Relaxed surfaces of Th4Nd3N7 (R3)

Miller indices refer to the conventional cell with roughly a = 9.6 Å, c = 8.8 Å. A slab's termination, or an adsorbate's site, needn't be the most stable one. Unless it was free, the lattice is the bulk crystal's, which may come from another functional.

A (12-32) slab (28 N, 12 Nd and 16 Th atoms), relaxed in PBEsol with the first 28 atoms held:
56
Lattice="8.0957 0 0 -1.6187 11.3337 0 0 0 23.4465" pbc="T T F"
N 5.633 0.793 10.387
N 0.91 2.418 10.44
Nd 6.523 3.245 10.438
Nd 1.656 4.889 10.434
N -0.818 5.778 10.444
Th 4.859 6.477 10.415
N 2.485 7.371 10.435
Th 0.055 8.124 10.447
N 0.918 10.521 10.37
Nd 0.027 0.017 10.455
Th 3.284 1.65 10.458
N 4.077 4.066 10.512
N 5.683 8.854 10.516
Th 3.292 9.732 10.457
N 4.965 6.473 12.93
N -0.033 8.079 12.947
Nd 5.704 0.841 12.994
N 3.23 1.731 13.005
Th 0.811 2.43 12.975
N 6.533 3.323 12.995
Th 4.103 4.077 13.007
Th -0.756 5.684 13.017
Nd 2.457 7.303 13.015
Th 5.713 8.936 13.018
N 3.339 9.704 13
Nd 0.856 10.531 12.998
N 0.029 0.018 13.072
N 1.635 4.806 13.076
N 0.047 0.14 7.935
N 6.655 3.224 7.929
N 1.508 4.83 7.934
Th 0.82 10.521 7.94
Th 5.734 0.842 7.97
N 3.267 1.475 8.042
Th 0.853 2.474 7.992
Nd 4.084 4.084 8.043
Th -0.768 5.689 7.957
N 5.006 6.43 8.014
Nd 2.483 7.264 7.999
N 0.025 8.119 8.034
Nd 5.684 8.931 8.038
N 3.183 9.914 8.033
N 0.952 2.365 15.392
Nd 6.504 3.272 15.426
N 3.97 4.02 15.43
N -0.621 5.643 15.415
Nd 4.909 6.486 15.414
Nd 0.047 8.111 15.409
N 5.603 9.116 15.429
Th 0.017 0.026 15.492
N 5.657 0.678 15.509
Th 3.307 1.615 15.469
Th 1.673 4.929 15.523
N 2.444 7.269 15.527
Th 3.236 9.699 15.457
N 0.868 10.678 15.507

A (02-21) slab (21 N, 9 Nd and 12 Th atoms), relaxed in PBEsol with the first 16 atoms held:
42
Lattice="8.0957 0 0 -2.4292 7.7227 0 0 0 26.6063" pbc="T T F"
N 0.107 3.438 11.282
Nd 0.046 0.825 11.567
N 5.723 6.013 11.913
Nd 5.694 3.44 12.116
N 5.696 0.838 12.391
Th 3.293 6.08 12.664
N 3.204 3.589 12.88
Nd 3.275 1.001 13.202
N 0.825 6.088 13.397
Th 0.855 3.608 13.74
N 0.801 1.084 14.087
Th -1.567 6.239 14.264
N 6.577 3.707 14.503
Th 6.478 1.187 14.779
N 4.155 6.408 15.039
Nd 4.093 3.795 15.324
Nd 1.527 5.394 7.915
Nd 1.514 0.58 8.422
N 1.38 3.106 8.403
N -0.638 5.6 8.768
Th -0.844 3.131 8.999
N 7.368 0.666 9.233
Nd 4.993 5.782 9.565
N 4.96 3.054 9.796
Th 5.006 0.655 10.009
N 2.417 5.802 10.114
Th 2.549 3.269 10.48
N 2.524 0.763 10.599
Th 0.041 5.972 11.061
N 4.119 1.241 15.835
Nd 1.593 6.396 15.862
N 1.654 3.86 16.352
Th 1.646 1.342 16.51
N -0.927 6.543 16.527
Nd -0.876 3.962 16.844
N 7.148 1.309 17.072
Th 4.943 6.59 17.412
N 4.732 4.125 17.741
Th 4.872 1.403 18.028
N 2.755 6.64 18.037
N 2.741 1.999 18.434
Th 2.577 4.224 18.473

A (21-31) slab (28 N, 12 Nd and 16 Th atoms), relaxed in PBEsol with the first 20 atoms held:
56
Lattice="6.2708 0 0 -3.1347 12.672 0 0 0 27.2279" pbc="T T F"
N -0.065 4.734 11.648
Th -1.014 7.044 11.821
N -2.036 9.375 11.937
Th 3.164 11.695 12.257
N 5.273 1.336 12.52
Th 4.182 3.622 12.65
N 3.221 5.931 12.937
Nd 2.114 8.31 13.103
N 1.128 10.665 13.268
Nd 3.147 0.308 13.506
N 2.081 2.688 13.722
Th 1.086 4.966 13.94
N -0.021 7.203 14.112
Nd -1.009 9.607 14.345
N -2.154 11.975 14.604
Th 0.031 1.613 14.777
N 5.28 3.945 14.893
Th 4.209 6.264 15.213
N 3.183 8.577 15.476
Th 2.092 10.863 15.606
Th 1.976 3.19 8.124
N 2.73 1.114 8.176
N 0.85 5.318 8.524
Nd -0.018 7.701 8.501
Th -1.996 12.402 8.834
N -1.194 10.107 8.988
N 0.151 2.28 9.112
Th -1.02 4.461 9.398
N 4.423 6.859 9.594
Th 3.212 9.082 9.768
Nd 4.218 1.071 10.01
N 2.345 11.375 10.051
N 3.135 3.41 10.172
Nd 2.125 5.778 10.586
N 0.997 8.101 10.599
Th 0.09 10.405 10.957
N -1.079 12.606 10.995
Nd 1.075 2.355 11.447
N 4.26 0.517 15.969
Nd 3.127 2.892 16.025
N 2.186 5.27 16.429
Nd 1.011 7.534 16.487
N 0.076 9.915 16.857
Th -1.029 12.175 16.893
N 1.091 1.786 17.201
Nd -0.093 4.174 17.285
N -1.36 6.475 17.502
Th -2.103 8.814 17.661
N 3.01 11.088 17.826
Th 5.251 0.864 18.103
N 4.066 3.09 18.328
Th 3.11 5.566 18.532
N 2.36 7.799 18.553
Nd 1.181 10.181 18.919
N 0.19 12.583 18.884
Nd 2.293 2.017 19.306

A (11-23) slab (35 N, 15 Nd and 20 Th atoms), relaxed in PBEsol with the first 26 atoms held:
70
Lattice="6.2708 0 0 1.0449 14.8907 0 0 0 27.97" pbc="T T F"
N 5.28 5.001 11.715
Th 6.301 14.075 11.902
N 6.206 8.318 12.104
Nd 6.307 2.638 12.237
N 1.023 11.82 12.339
Th 1.086 6.071 12.613
N 1.036 0.362 12.841
Nd 2.102 9.53 12.968
N 2.173 3.836 13.157
Nd 3.159 12.957 13.315
N 3.221 7.183 13.449
Th 3.137 1.54 13.638
N 4.228 10.633 13.868
Th 4.209 4.965 14.056
N 5.28 14.244 14.23
Th 5.256 8.427 14.418
N 5.161 2.669 14.62
Nd 6.307 11.881 14.753
N 6.249 6.172 14.855
Th 0.041 0.423 15.129
N 1.036 9.604 15.357
Nd 1.057 3.882 15.484
N 2.173 13.079 15.673
Nd 2.114 7.308 15.831
N 2.176 1.535 15.965
Th 3.137 10.782 16.153
Nd 3.382 5.755 8.052
N 3.482 11.513 8.19
Nd 4.345 9.438 8.341
N 3.527 0.089 8.503
Th 5.232 12.863 8.591
N 4.432 3.802 8.751
Th 5.167 1.479 8.997
N 5.119 6.908 9.002
N 6.212 10.532 9.379
Th 6.338 4.831 9.482
N 7.19 13.973 9.745
Nd 1.004 8.269 9.801
N 0.819 2.574 9.957
Th 2.106 11.701 9.958
N 2.201 5.976 10.139
Nd 2.049 0.323 10.278
N 3.201 9.474 10.504
Nd 3.119 3.707 10.822
N 4.268 12.84 10.829
N 4.221 1.419 11.229
Th 4.149 7.203 11.162
Th 5.234 10.624 11.576
N 3.157 5.009 16.44
Th 4.251 14.205 16.532
Th 4.224 2.76 16.889
N 4.242 8.564 16.904
Nd 5.286 6.234 17.209
N 5.135 11.911 17.296
N 5.196 0.528 17.524
Th 6.375 9.682 17.768
Nd 1.149 13.179 17.944
N 6.133 3.993 18.087
N 1.316 7.445 18.142
Nd 1.122 1.629 18.295
N 2.323 10.768 18.44
Th 2.049 5.132 18.553
N 3.344 14.239 18.762
Th 3.278 8.467 19.082
N 3.355 2.996 19.16
N 4.023 6.065 19.384
Th 4.09 11.962 19.403
N 4.94 9.915 19.545
Nd 4.065 0.622 19.667
Th 5.005 4.189 20.067

A (10-11) slab (14 N, 6 Nd and 8 Th atoms), relaxed in PBEsol with the first 10 atoms held:
28
Lattice="6.2708 0 0 -1.0449 6.1831 0 0 0 27.2962" pbc="T T F"
N 5.28 4.159 11.642
Nd 3.159 2.666 12.157
N 1.023 1.211 12.514
Th 4.209 6.042 13.033
N 2.173 4.655 13.428
Nd 0.036 3.21 13.868
N 4.228 1.765 14.369
Nd 2.102 0.391 14.744
N 5.161 5.167 15.228
Th 3.137 3.711 15.576
Nd 0.847 4.48 7.917
N 5.3 3.191 8.611
Nd 3.271 1.694 8.763
N 1.114 0.038 9.272
Th 4.218 4.963 9.605
N 2.057 3.569 9.807
Th 0.088 2.116 10.404
N 4.231 0.754 10.788
Th 1.113 5.502 11.327
N 1.078 2.27 16.195
Th 5.215 0.932 16.505
N 2.27 5.609 17.136
Th 0.108 4.267 17.385
N 4.143 3.048 17.662
Nd 1.951 1.44 18.262
N 5.157 6.04 18.31
Th 3.321 4.685 19.037
N 1.474 3.52 19.094
